Relaxed structures from a DFT study of interstitial F in amorphous In-Ga-Zn oxide (In:Ga:Zn = 10:1:1)

They can include metastable forms and reference structures, such as a clean host or a free molecule. Learned potentials proposed many of the starting structures, and made any amorphous part.

A periodic cell (FGa6In60O105Zn6, charge -1), relaxed in r2SCAN:
178
Lattice="13.3636 0 0 0 13.3636 0 0 0 13.3636" pbc="T T T"
O 0.487 1.812 0.03
In 4.151 12.584 0.005
In 6.364 10.026 0.146
In 4.233 3.284 0.226
O 3.408 8.117 0.244
In 10.661 3.557 0.279
O 0.901 6.116 0.583
In 8.21 6.493 0.596
O 1.404 9.851 0.925
O 2.219 12.961 0.88
O 11.191 1.551 1.005
O 4.252 5.466 0.959
In 7.6 3.129 1.149
O 12.557 4.117 1.101
Zn 8.27 12.593 1.209
O 6.714 8.19 1.272
O 4.541 10.612 1.254
O 2.539 3.055 1.423
O 10.062 9.734 1.463
In 2.667 6.725 1.607
In 12.864 9.392 1.564
O 7.216 5.059 1.841
O 7.371 10.996 1.79
O 4.629 0.025 1.915
O 7.857 1.075 1.912
O 5.611 2.811 1.879
In 12.969 2.188 2.002
O 10.093 12.704 2.048
O 9.568 3.349 2.213
In 2.712 1.125 2.32
O 12.268 7.601 2.256
In 2.832 9.986 2.394
Zn 5.205 4.635 2.582
In 13.049 5.686 2.565
O 8.853 7.099 2.644
In 8.252 9.159 2.594
In 9.851 1.277 2.825
Zn 5.522 7.857 2.808
O 12.561 10.942 2.89
In 6.08 0.978 2.977
O 3.658 8.107 3.026
In 5.552 11.221 3.002
In 10.525 11.03 3.126
O 0.823 1.098 3.284
O 1.63 6.306 3.361
Zn 10.698 7.46 3.362
O 0.427 3.838 3.479
O 11.618 2.144 3.795
O 5.628 6.131 3.791
O 3.584 11.336 3.841
O 11.361 5.717 3.881
In 7.711 5.85 3.861
O 1.468 9.32 3.894
O 6.445 9.346 3.851
O 4.088 3.768 4.12
O 9.895 9.117 4.096
O 6.611 12.524 4.101
In 10.489 3.919 4.199
In 2.215 4.536 4.332
O 3.447 1.021 4.354
In 0.227 10.717 4.635
O 8.464 4.162 4.689
O 9.153 1.16 4.9
O 6.088 1.582 4.933
In 0.094 2.313 4.94
In 2.566 7.863 4.943
Ga 3.027 12.692 4.944
O 10.24 11.559 5.102
Ga 4.473 2.433 5.349
O 1.253 12.31 5.441
O 3.129 5.951 5.743
In 7.644 2.647 5.832
In 5.223 5.691 5.891
O 6.96 6.942 5.923
In 6.29 8.972 5.912
Ga 9.604 13.036 5.925
O 12.412 9.834 6.028
O 1.334 3.719 6.12
In 10.265 9.613 6.141
In 6.215 12.736 6.09
O 11.324 3.721 6.182
O 5.796 3.703 6.347
O 0.935 7.39 6.282
O 4.127 8.786 6.253
O 4.045 12.48 6.47
O 13.34 1.366 6.809
Ga 12.857 8.268 6.903
O 8.286 9.105 6.852
O 8.144 12.534 6.94
O 3.628 2.217 7.01
O 11.132 7.562 6.955
O 6.04 10.742 7.049
In 11.143 1.98 7.249
In 1.603 5.644 7.345
O 10.803 13.336 7.317
O 9.001 5.372 7.373
In 11.14 5.48 7.444
In 0.642 12.66 7.384
O 8.826 2.322 7.5
In 3.898 10.529 7.543
O 6.144 0.853 7.602
In 1.595 2.482 7.889
In 8.081 7.126 7.915
O 5.071 5.697 7.98
O 1.819 10.796 8.114
In 4.194 0.458 8.245
O 13.104 5.138 8.228
O 10.316 10.37 8.172
In 8.061 10.769 8.181
In 4.702 3.648 8.299
O 2.062 0.38 8.509
In 7.929 0.752 8.749
O 2.608 4.248 8.748
O 13.019 8.682 8.688
O 2.39 6.938 8.88
In 8.661 3.94 8.952
In 4.543 7.341 9.074
O 6.544 7.868 9.117
O 11.658 2.207 9.211
O 12.995 12.49 9.169
O 4.116 11.99 9.286
In 10.957 12.114 9.279
In 1.577 8.85 9.396
O 3.791 9.286 9.405
O 10.644 4.846 9.492
In 11.12 8.797 9.517
O 8.941 12.408 9.531
O 6.382 3.406 9.569
O 9.232 7.953 9.59
O 4.108 1.984 9.753
O 0.804 2.493 9.93
O 7.009 10.517 9.945
In 12.564 4.065 10.024
In 2.07 11.957 10.029
O 8.824 2.168 10.144
O 8.088 5.532 10.148
Zn 13.06 0.854 10.165
O 6.677 0.214 10.38
In 2.354 5.511 10.557
Ga 10.513 1.969 10.712
In 5.026 10.671 10.665
O 4.418 6.076 10.902
O 11.651 7.229 10.94
In 7.568 8.53 10.892
O 1.017 10.326 10.907
O 11.028 10.462 10.935
In 6.333 4.946 11.016
O 11.281 0.303 11.077
In 5.788 1.837 11.105
In 2.506 1.928 11.098
In 9.872 6.138 11.104
O 1.38 0.129 11.328
In 7.833 12.072 11.338
O 0.422 5.103 11.429
O 1.652 7.72 11.352
O 11.426 3.202 11.713
O 5.606 8.91 11.84
Zn 12.751 10.711 11.829
O 3.315 11.212 11.867
O 2.757 3.839 12.018
In 13.224 7.079 12.254
O 8.2 10.169 12.306
O 6.768 6.376 12.427
O 9.055 7.736 12.374
O 5.92 11.821 12.418
O 4.12 1.277 12.466
O 6.069 3.402 12.491
In 2.304 9.463 12.457
In 10.151 9.463 12.746
In 4.923 7.06 12.81
O 9.003 12.865 12.835
F 8.816 2.561 12.936
O 12.325 9.04 12.949
Ga 0.843 0.01 13.13
O 9.713 5.292 13.072
O 12.77 12.19 13.134
In 10.966 13.238 13.193
In 1.002 3.964 13.284

A periodic cell (FGa6In60O105Zn6, charge -1), relaxed in HSE06:
178
Lattice="13.3636 0 0 0 13.3636 0 0 0 13.3636" pbc="T T T"
O 0.455 1.821 0.039
In 4.157 12.598 0.007
In 4.229 3.267 0.211
In 6.359 10.037 0.168
In 10.66 3.584 0.279
O 3.398 8.11 0.272
In 8.26 6.525 0.474
O 0.898 6.107 0.573
O 2.224 12.991 0.846
O 11.155 1.577 1.012
In 7.538 3.047 1.004
O 4.245 5.464 0.981
O 1.434 9.857 0.959
O 12.561 4.108 1.111
Zn 8.301 12.555 1.222
O 6.714 8.184 1.283
O 4.56 10.625 1.281
O 2.541 3.041 1.391
O 7.235 5.014 1.549
O 10.021 9.746 1.47
In 2.659 6.709 1.61
In 12.903 9.376 1.577
O 7.373 10.973 1.822
O 4.599 0.094 1.883
O 7.822 1.059 1.867
O 5.608 2.825 1.881
In 12.941 2.185 2
O 10.085 12.726 2.102
O 9.502 3.371 2.212
In 2.7 1.13 2.307
O 12.304 7.604 2.286
In 2.885 9.931 2.409
O 8.885 7.05 2.533
Zn 5.093 4.593 2.62
In 13.047 5.674 2.557
In 8.248 9.109 2.597
In 9.808 1.307 2.816
Zn 5.581 7.766 2.87
O 12.544 10.898 2.906
In 6.067 0.967 2.963
In 5.58 11.163 3.038
O 3.702 8.045 3.056
In 10.514 11.022 3.126
O 0.81 1.095 3.251
O 1.613 6.296 3.343
Zn 10.699 7.453 3.337
O 0.421 3.831 3.502
In 7.857 5.52 3.453
O 11.615 2.131 3.806
O 11.337 5.684 3.82
O 5.849 6.009 3.798
O 3.6 11.334 3.82
O 1.499 9.316 3.893
O 6.452 9.319 3.875
O 4.014 3.758 4.115
O 9.871 9.091 4.088
O 6.543 12.538 4.121
In 10.548 3.89 4.253
O 3.412 1.011 4.353
In 2.176 4.577 4.379
In 0.238 10.691 4.627
O 8.525 4.149 4.735
O 9.122 1.149 4.877
O 6.07 1.623 4.893
In 0.136 2.275 4.916
Ga 3.033 12.671 4.933
In 2.582 7.89 4.978
O 10.207 11.538 5.1
Ga 4.446 2.431 5.335
O 1.26 12.272 5.448
O 3.165 5.979 5.732
In 7.623 2.641 5.822
In 5.27 5.696 5.919
In 6.242 9.039 5.941
Ga 9.587 13.035 5.905
O 12.412 9.814 6.003
O 1.327 3.728 6.135
In 10.263 9.606 6.137
In 6.205 12.723 6.114
O 11.303 3.739 6.234
O 6.754 7.084 6.206
O 4.059 8.906 6.219
O 5.783 3.704 6.345
O 0.957 7.396 6.308
O 4.033 12.479 6.472
O 13.353 1.36 6.781
O 11.154 7.56 6.939
Ga 12.867 8.272 6.914
O 8.295 9.154 6.867
O 8.137 12.538 6.94
O 3.621 2.218 7.003
O 6.024 10.767 7.09
O 10.768 0.002 7.298
In 11.159 1.983 7.251
O 8.994 5.431 7.427
In 1.618 5.659 7.372
In 0.668 12.652 7.388
O 8.79 2.338 7.486
In 11.135 5.506 7.469
O 6.133 0.833 7.61
In 3.869 10.548 7.568
In 1.589 2.482 7.88
In 8.051 7.185 7.934
O 4.963 5.673 8.007
In 4.178 0.453 8.23
O 13.111 5.162 8.23
O 10.338 10.379 8.177
O 1.814 10.822 8.161
In 8.076 10.789 8.195
In 4.682 3.64 8.294
O 2.059 0.387 8.503
In 7.935 0.76 8.743
O 13.023 8.709 8.693
O 2.586 4.237 8.753
In 8.683 3.954 8.939
O 2.374 6.936 8.932
In 4.536 7.321 9.121
O 12.962 12.516 9.13
O 11.677 2.228 9.198
O 6.541 7.752 9.267
O 4.117 12 9.306
In 10.947 12.125 9.263
In 1.567 8.854 9.438
O 3.795 9.277 9.401
O 10.677 4.846 9.484
In 11.121 8.82 9.529
O 8.937 12.407 9.53
O 6.334 3.432 9.591
O 9.24 7.957 9.592
O 4.095 1.97 9.732
O 0.811 2.494 9.917
O 7.011 10.506 9.947
In 12.589 4.076 10.014
Zn 13.057 0.86 10.145
O 8.854 2.18 10.096
In 2.089 11.959 10.055
O 8.146 5.439 10.242
O 6.727 0.251 10.406
In 2.361 5.476 10.557
Ga 10.53 2.005 10.695
In 5.031 10.665 10.673
O 11.688 7.25 10.927
In 7.563 8.52 10.936
O 1.025 10.354 10.93
In 6.336 4.971 11.018
O 4.394 6.066 10.953
O 11.027 10.466 10.951
O 11.273 0.332 11.066
In 2.508 1.927 11.075
In 5.768 1.851 11.069
In 9.923 6.153 11.067
O 1.384 0.142 11.317
In 7.829 12.067 11.343
O 0.442 5.11 11.425
O 1.646 7.77 11.387
O 11.444 3.217 11.711
O 5.578 8.946 11.878
Zn 12.75 10.719 11.85
O 3.329 11.21 11.881
O 2.747 3.816 12.017
In 13.237 7.088 12.25
O 9.113 7.767 12.336
O 8.177 10.159 12.317
O 4.13 1.29 12.435
O 6.769 6.474 12.353
O 5.921 11.829 12.427
O 6.077 3.393 12.487
In 2.311 9.483 12.487
In 4.922 7.083 12.829
In 10.147 9.509 12.763
O 9.045 12.781 12.842
F 8.863 2.537 12.879
O 9.8 5.334 13.035
O 12.323 9.053 12.979
Ga 0.839 0.032 13.119
O 12.757 12.233 13.124
In 10.971 13.29 13.166
In 0.998 3.954 13.283
